Relaxed structures: ZnS0.875Te0.125/Zn0.5625Mg0.4375S0.625Se0.375 on Zn0.9375Cd0.0625S(110)

Each layer is strained to the substrate's lattice, and an alloy is one quasirandom cell.

Bulk ZnS0.875Te0.125, strained in its (110) plane (14 S, 2 Te and 16 Zn atoms), relaxed in r2SCAN+rVV10:
32
Lattice="7.6396 0 0 0 10.804 0 0 0 7.7908" pbc="T T T"
Zn 0.014 0.007 0.99
S 1.888 4.089 1.007
S 5.751 4.08 1.001
Zn 0.012 5.409 0.989
Zn 3.806 5.375 0.973
S 1.886 9.397 0.999
S 5.764 9.402 1.002
Zn 3.822 10.678 1.111
Zn 5.742 7.934 2.783
S 0.027 1.386 2.9
S 3.798 1.4 2.875
Zn 5.742 2.714 2.923
Zn 1.903 2.758 2.905
S 0.032 6.694 2.897
S 3.789 6.69 2.901
Zn 1.893 8.067 2.914
Zn 3.651 0.007 4.695
S 1.887 4.092 4.843
S 5.756 4.092 4.835
S 1.862 9.385 4.848
Zn 0.137 0.155 4.88
Zn 3.822 5.407 4.873
Zn 0.001 5.454 4.853
Te 5.753 9.404 4.851
Te 3.806 1.375 6.832
Zn 1.777 2.89 6.835
Zn 5.874 2.857 6.806
S 0.028 6.701 6.841
S 3.79 6.693 6.841
Zn 1.913 8.102 6.828
S 0.027 1.387 6.857
Zn 5.724 7.977 6.964

Bulk Zn0.5625Mg0.4375S0.625Se0.375, strained in its (110) plane (7 Mg, 10 S, 6 Se and 9 Zn atoms), relaxed in r2SCAN+rVV10:
32
Lattice="7.6396 0 0 0 10.804 0 0 0 8.1641" pbc="T T T"
Se 1.885 4.019 0.978
S 5.776 3.954 1.041
Zn 7.563 5.413 0.999
Mg 3.922 5.476 1.01
Se 5.751 9.375 0.961
Se 1.881 9.468 1.046
Zn 7.6 0.099 1.068
Mg 3.85 0.187 1.077
S 7.551 1.29 3.078
Zn 5.761 2.753 3.084
S 7.614 6.559 3.071
S 3.842 6.655 3.096
Mg 1.882 8.008 3.064
Mg 5.758 8.075 3.123
S 3.887 1.396 3.165
Mg 1.858 2.703 3.153
Zn 3.913 0.048 5.059
Zn 7.552 0.048 5.057
S 5.798 3.988 5.083
S 1.846 4.07 5.145
Mg 3.851 5.383 5.132
Zn 7.61 5.403 5.121
S 5.737 9.427 5.14
Se 1.908 9.496 5.077
Se 3.84 1.425 7.049
Se 7.618 1.334 7.126
Zn 1.872 2.798 7.055
Zn 5.767 2.856 7.125
S 7.564 6.639 7.125
S 3.891 6.742 7.121
Mg 1.882 8.067 7.141
Zn 5.761 8.101 7.054

A superlattice of the two layers (14 Mg, 48 S, 12 Se, 4 Te and 50 Zn atoms), relaxed in r2SCAN:
128
Lattice="7.6396 0 0 0 10.804 0 0 0 31.9097" pbc="T T T"
S 1.909 4.091 0.893
S 5.727 4.063 0.931
Zn 3.825 5.405 0.938
Zn 7.628 5.389 0.855
S 5.738 9.441 0.886
Zn 3.837 10.802 0.966
S 1.913 9.492 1.07
Zn 7.633 10.801 1.051
Zn 5.734 7.944 2.659
S 3.8 1.442 2.791
Zn 1.903 2.803 2.83
S 0.03 6.694 2.779
S 0.024 1.432 2.895
Zn 5.738 2.752 2.883
S 3.785 6.702 2.863
Zn 1.893 8.083 2.913
Zn 3.66 0.017 4.6
S 1.884 4.118 4.779
S 5.755 4.116 4.796
Zn 3.821 5.422 4.828
Zn 7.636 5.479 4.772
S 1.864 9.402 4.831
Te 5.757 9.401 4.752
Zn 0.132 0.164 4.855
S 0.02 1.399 6.822
Te 3.805 1.372 6.76
Zn 1.778 2.894 6.763
Zn 5.866 2.864 6.765
S 0.024 6.707 6.785
S 3.79 6.706 6.793
Zn 1.909 8.105 6.798
Zn 5.724 7.992 6.89
Zn 0.006 0.011 8.741
S 1.886 4.09 8.734
Zn 0.007 5.412 8.736
Zn 3.803 5.38 8.71
S 1.881 9.409 8.746
S 5.758 9.408 8.733
S 5.745 4.081 8.756
Zn 3.818 10.692 8.854
Zn 5.74 7.947 10.523
S 3.795 1.391 10.639
Zn 1.899 2.753 10.634
S 3.788 6.701 10.627
S 0.021 1.387 10.653
Zn 5.735 2.713 10.683
S 0.025 6.696 10.655
Zn 1.887 8.072 10.651
Zn 3.662 0.013 12.487
Zn 0.129 0.157 12.637
S 1.881 4.103 12.56
S 5.752 4.084 12.602
Zn 3.825 5.399 12.579
Zn 7.627 5.445 12.621
S 1.859 9.396 12.575
Te 5.757 9.399 12.615
Zn 1.769 2.911 14.545
S 3.78 6.686 14.53
Zn 1.88 8.047 14.49
S 0.021 1.411 14.608
Te 3.806 1.413 14.615
Zn 5.877 2.879 14.611
S 0.008 6.635 14.655
Zn 5.726 7.93 14.697
Se 1.829 9.359 16.539
Zn 7.623 0.123 16.574
Mg 3.9 5.45 16.609
Se 1.861 4.034 16.678
S 5.806 3.994 16.685
Zn 7.589 5.46 16.715
Se 5.799 9.334 16.675
Mg 3.817 0.004 16.888
Mg 1.874 7.986 18.638
S 7.568 1.261 18.651
Zn 5.785 2.744 18.7
S 3.849 6.656 18.696
S 3.9 1.386 18.844
Mg 1.866 2.677 18.81
S 7.609 6.57 18.78
Mg 5.762 8.072 18.839
Zn 3.911 0.049 20.737
Zn 7.57 0.045 20.653
S 5.794 3.968 20.713
Mg 3.855 5.384 20.736
Se 1.919 9.478 20.659
S 1.862 4.055 20.79
Zn 7.615 5.371 20.783
S 5.743 9.444 20.817
Se 7.633 1.318 22.741
Se 3.841 1.411 22.725
Zn 1.882 2.793 22.708
S 3.889 6.737 22.732
Mg 1.877 8.054 22.735
Zn 5.76 8.095 22.71
Zn 5.774 2.833 22.758
S 7.564 6.633 22.763
Se 1.891 4.025 24.785
S 5.777 3.955 24.822
Zn 7.566 5.411 24.791
Mg 3.927 5.475 24.788
Se 1.883 9.43 24.828
Se 5.764 9.364 24.78
Mg 3.848 0.146 24.892
Zn 7.617 0.086 24.855
S 7.569 1.301 26.851
S 3.888 1.393 26.949
Zn 5.763 2.751 26.86
S 3.851 6.643 26.888
S 7.611 6.554 26.851
Mg 1.885 7.982 26.861
Mg 5.76 8.069 26.937
Mg 1.875 2.714 26.959
Zn 3.897 0.043 28.832
Zn 7.565 0.046 28.815
S 5.785 3.986 28.857
Mg 3.847 5.405 28.946
Zn 7.617 5.391 28.88
S 5.733 9.439 28.923
Se 1.909 9.472 28.874
S 1.861 4.059 28.964
S 7.575 6.702 30.828
Se 7.629 1.316 30.898
Se 3.829 1.357 30.863
Zn 1.89 2.783 30.891
Zn 5.749 2.811 30.87
Zn 5.743 8.142 30.866
S 3.879 6.755 30.953
Mg 1.891 8.113 30.996
